Relaxed structures from a DFT study of one impact of a neutral 25 eV F atom on bare Cu(111); incident along the normal, aimed at a point 0.1 Å from the highest Cu atom, on a line that passes 0.10 Å from Cu at the top and 1.36 Å from Cu 2.1 Å below the top

They can include metastable forms, forms that only their symmetry keeps from distorting, and reference structures, such as a clean host or a free molecule. Many lattices were held, and may come from another functional. Learned potentials proposed many of the starting structures, and made any amorphous part.

A slab after an impact (155 Cu atoms), relaxed in r2SCAN with the first 31 atoms held:
155
Lattice="13.0813 5.035 0 -10.9011 8.8113 0 0 0 22.2" pbc="T T F"
Cu 0.727 1.259 2
Cu -1.453 2.518 2
Cu 2.907 2.518 2
Cu -3.634 3.776 2
Cu 0.727 3.776 2
Cu 5.087 3.776 2
Cu 9.448 3.776 2
Cu -5.814 5.035 2
Cu -1.454 5.035 2
Cu 2.907 5.035 2
Cu 7.267 5.035 2
Cu 11.628 5.035 2
Cu -3.634 6.294 2
Cu 0.727 6.294 2
Cu 5.087 6.294 2
Cu 9.448 6.294 2
Cu -5.814 7.552 2
Cu -1.454 7.552 2
Cu 2.907 7.552 2
Cu 7.267 7.553 2
Cu -7.994 8.811 2
Cu -3.634 8.811 2
Cu 0.727 8.811 2
Cu 5.087 8.811 2
Cu -5.814 10.07 2
Cu -1.453 10.07 2
Cu 2.907 10.07 2
Cu -3.634 11.329 2
Cu 0.727 11.329 2
Cu 5.087 11.329 2
Cu 2.907 12.587 2
Cu -0.732 1.257 4.086
Cu -2.913 2.513 4.093
Cu 1.45 2.515 4.082
Cu 5.822 2.521 4.079
Cu -0.727 3.781 4.084
Cu 3.633 3.779 4.078
Cu 7.994 3.783 4.086
Cu -2.906 5.026 4.086
Cu 1.457 5.037 4.081
Cu 5.809 5.034 4.084
Cu 10.179 5.033 4.097
Cu -5.083 6.293 4.082
Cu -0.735 6.297 4.08
Cu 3.634 6.303 4.087
Cu 7.996 6.292 4.092
Cu -7.262 7.543 4.082
Cu 1.452 7.546 4.085
Cu 5.82 7.548 4.095
Cu -2.908 7.552 4.077
Cu -9.443 8.811 4.082
Cu -5.093 8.812 4.078
Cu -0.722 8.818 4.081
Cu 3.632 8.81 4.094
Cu 7.987 8.812 4.094
Cu -7.266 10.074 4.078
Cu -2.905 10.065 4.078
Cu 1.46 10.064 4.089
Cu 5.809 10.058 4.092
Cu -0.731 11.329 4.09
Cu 3.634 11.328 4.089
Cu 1.454 12.577 4.088
Cu 2.182 1.255 6.155
Cu -0.002 2.518 6.161
Cu 4.357 2.517 6.152
Cu -2.19 3.777 6.174
Cu 2.182 3.785 6.155
Cu 6.544 3.778 6.159
Cu -4.367 5.024 6.169
Cu -0.001 5.032 6.157
Cu 4.369 5.037 6.162
Cu 8.72 5.032 6.185
Cu -6.544 6.29 6.164
Cu -2.178 6.298 6.154
Cu 2.182 6.298 6.165
Cu 6.539 6.299 6.179
Cu 10.901 6.29 6.185
Cu -8.72 7.542 6.162
Cu -4.358 7.543 6.153
Cu 4.357 7.546 6.186
Cu 8.722 7.544 6.19
Cu 0.005 7.553 6.158
Cu -6.534 8.812 6.153
Cu -2.186 8.812 6.153
Cu 2.184 8.813 6.184
Cu 6.538 8.804 6.194
Cu -4.359 10.073 6.152
Cu 0.004 10.059 6.168
Cu 4.366 10.059 6.185
Cu -2.172 11.332 6.161
Cu 2.183 11.32 6.177
Cu 0.009 12.583 6.184
Cu 2.181 13.843 6.165
Cu 0.727 1.261 8.235
Cu 2.914 2.52 8.226
Cu 0.724 3.781 8.23
Cu 5.089 3.784 8.231
Cu -1.456 5.036 8.233
Cu 2.907 5.036 8.238
Cu -3.641 6.293 8.231
Cu 0.73 6.305 8.238
Cu -5.816 7.545 8.23
Cu -1.452 7.546 8.228
Cu -7.997 8.808 8.229
Cu -3.629 8.812 8.225
Cu -5.811 10.065 8.225
Cu -1.45 10.066 8.235
Cu -3.638 11.327 8.229
Cu -1.455 2.512 8.258
Cu -3.638 3.768 8.273
Cu 9.455 3.766 8.257
Cu -5.812 5.022 8.261
Cu 7.275 5.034 8.257
Cu 11.637 5.03 8.266
Cu 5.088 6.294 8.271
Cu 9.449 6.291 8.284
Cu 2.917 7.548 8.281
Cu 7.261 7.54 8.291
Cu 0.728 8.809 8.259
Cu 5.085 8.811 8.295
Cu 2.905 10.054 8.287
Cu 0.735 11.323 8.264
Cu 5.089 11.317 8.253
Cu 2.917 12.573 8.25
Cu -0.733 1.26 10.346
Cu 1.451 2.514 10.305
Cu 5.819 2.515 10.304
Cu -0.725 3.783 10.313
Cu 3.634 3.77 10.306
Cu 7.992 3.768 10.316
Cu -2.905 5.03 10.316
Cu 1.461 5.035 10.308
Cu 5.805 5.024 10.337
Cu -5.083 6.295 10.314
Cu -0.732 6.295 10.308
Cu -7.264 7.544 10.309
Cu -2.907 7.55 10.306
Cu -9.451 8.808 10.312
Cu -5.093 8.81 10.302
Cu -0.724 8.812 10.314
Cu -7.268 10.066 10.301
Cu -2.907 10.057 10.306
Cu -0.737 11.318 10.337
Cu -2.917 2.511 10.373
Cu 10.181 5.027 10.355
Cu 3.633 6.296 10.371
Cu 7.992 6.278 10.382
Cu 1.449 7.541 10.363
Cu 5.82 7.543 10.387
Cu 3.632 8.804 10.39
Cu 7.986 8.814 10.377
Cu 1.456 10.059 10.379
Cu 5.81 10.061 10.379
Cu 3.635 11.327 10.365
Cu 1.453 12.571 10.355
